Relaxed crystal structures

SiO2 (I4/m), relaxed in r2SCAN:
{"group": "I4/m", "cell": {"a": 9.194, "c": 2.668}, "sites": [["Si", "8h", 0.3506, 0.1697, 0], ["O", "8h", 0.1544, 0.2049, 0], ["O", "8h", 0.542, 0.1621, 0]]}

SiO2 (Pn-3m), relaxed in r2SCAN:
{"group": "Pn-3m", "origin": 1, "cell": {"a": 3.774}, "sites": [["Si", "2a", 0, 0, 0], ["O", "4b", 0.25, 0.25, 0.25]]}

SiO2 (Pnma), relaxed in r2SCAN:
{"group": "Pnma", "cell": {"a": 5.214, "b": 3.531, "c": 7.537}, "sites": [["Si", "4c", 0.954, 0.25, 0.1364], ["O", "4c", 0.0247, 0.25, 0.9141], ["O", "4c", 0.16, 0.25, 0.2966]]}

SiO2 (Pbca), relaxed in r2SCAN:
{"group": "Pbca", "cell": {"a": 8.276, "b": 4.985, "c": 4.674}, "sites": [["Si", "8c", 0.1279, 0.1114, 0.873], ["O", "8c", 0.0103, 0.1502, 0.181], ["O", "8c", 0.2324, 0.112, 0.5435]]}

SiO2 (C2/m), relaxed in r2SCAN:
{"group": "C2/m", "cell": {"a": 12.884, "b": 2.67, "c": 4.27, "beta": 92.34}, "sites": [["Si", "2a", 0, 0, 0], ["Si", "4i", 0.6588, 0, 0.5261], ["O", "4i", 0.0978, 0, 0.3151], ["O", "4i", 0.5635, 0, 0.8169], ["O", "4i", 0.2265, 0, 0.7113]]}

SiO2 (Pnma), relaxed in r2SCAN:
{"group": "Pnma", "cell": {"a": 8.672, "b": 2.67, "c": 4.355}, "sites": [["Si", "4c", 0.1352, 0.25, 0.9572], ["O", "4c", 0.9668, 0.25, 0.2113], ["O", "4c", 0.2742, 0.25, 0.6603]]}

SiO2 (P2/m), relaxed in r2SCAN:
{"group": "P2/m", "cell": {"a": 8.751, "b": 2.671, "c": 4.299, "beta": 92.71}, "sites": [["Si", "1a", 0, 0, 0], ["Si", "1g", 0.5, 0, 0.5], ["Si", "2n", 0.2333, 0.5, 0.5284], ["O", "2m", 0.1437, 0, 0.3185], ["O", "2n", 0.0933, 0.5, 0.8189], ["O", "2m", 0.3319, 0, 0.7205], ["O", "2n", 0.4033, 0.5, 0.3002]]}
